Relaxed crystal structures

MgAg2Au (I4/mmm), relaxed in r2SCAN:
{"group": "I4/mmm", "cell": {"a": 4.042, "c": 8.498}, "sites": [["Mg", "2a", 0, 0, 0], ["Ag", "4d", 0, 0.5, 0.25], ["Au", "2b", 0, 0, 0.5]]}

SrAg2Au (I4/mmm), relaxed in r2SCAN:
{"group": "I4/mmm", "cell": {"a": 4.448, "c": 8.907}, "sites": [["Sr", "2a", 0, 0, 0], ["Ag", "4d", 0, 0.5, 0.25], ["Au", "2b", 0, 0, 0.5]]}

SrAg2Au (I4/mmm), relaxed in PBEsol:
{"group": "I4/mmm", "cell": {"a": 4.362, "c": 8.824}, "sites": [["Sr", "2a", 0, 0, 0], ["Ag", "4d", 0, 0.5, 0.25], ["Au", "2b", 0, 0, 0.5]]}

SrAg2Au (I4/mmm), relaxed in r2SCAN-L:
{"group": "I4/mmm", "cell": {"a": 4.484, "c": 9.044}, "sites": [["Sr", "2a", 0, 0, 0], ["Ag", "4d", 0, 0.5, 0.25], ["Au", "2b", 0, 0, 0.5]]}

CaAg2Au (I4/mmm), relaxed in r2SCAN:
{"group": "I4/mmm", "cell": {"a": 4.254, "c": 8.783}, "sites": [["Ca", "2a", 0, 0, 0], ["Ag", "4d", 0, 0.5, 0.25], ["Au", "2b", 0, 0, 0.5]]}

MgCuAg2 (I4/mmm), relaxed in r2SCAN:
{"group": "I4/mmm", "cell": {"a": 4.058, "c": 7.758}, "sites": [["Mg", "2a", 0, 0, 0], ["Ag", "4d", 0, 0.5, 0.25], ["Cu", "2b", 0, 0, 0.5]]}

ScPdAg2 (I4/mmm), relaxed in r2SCAN:
{"group": "I4/mmm", "cell": {"a": 3.917, "c": 8.903}, "sites": [["Sc", "2a", 0, 0, 0], ["Pd", "2b", 0, 0, 0.5], ["Ag", "4d", 0, 0.5, 0.25]]}

LaPdAg2 (I4/mmm), relaxed in r2SCAN:
{"group": "I4/mmm", "cell": {"a": 4.167, "c": 9.612}, "sites": [["La", "2a", 0, 0, 0], ["Pd", "2b", 0, 0, 0.5], ["Ag", "4d", 0, 0.5, 0.25]]}
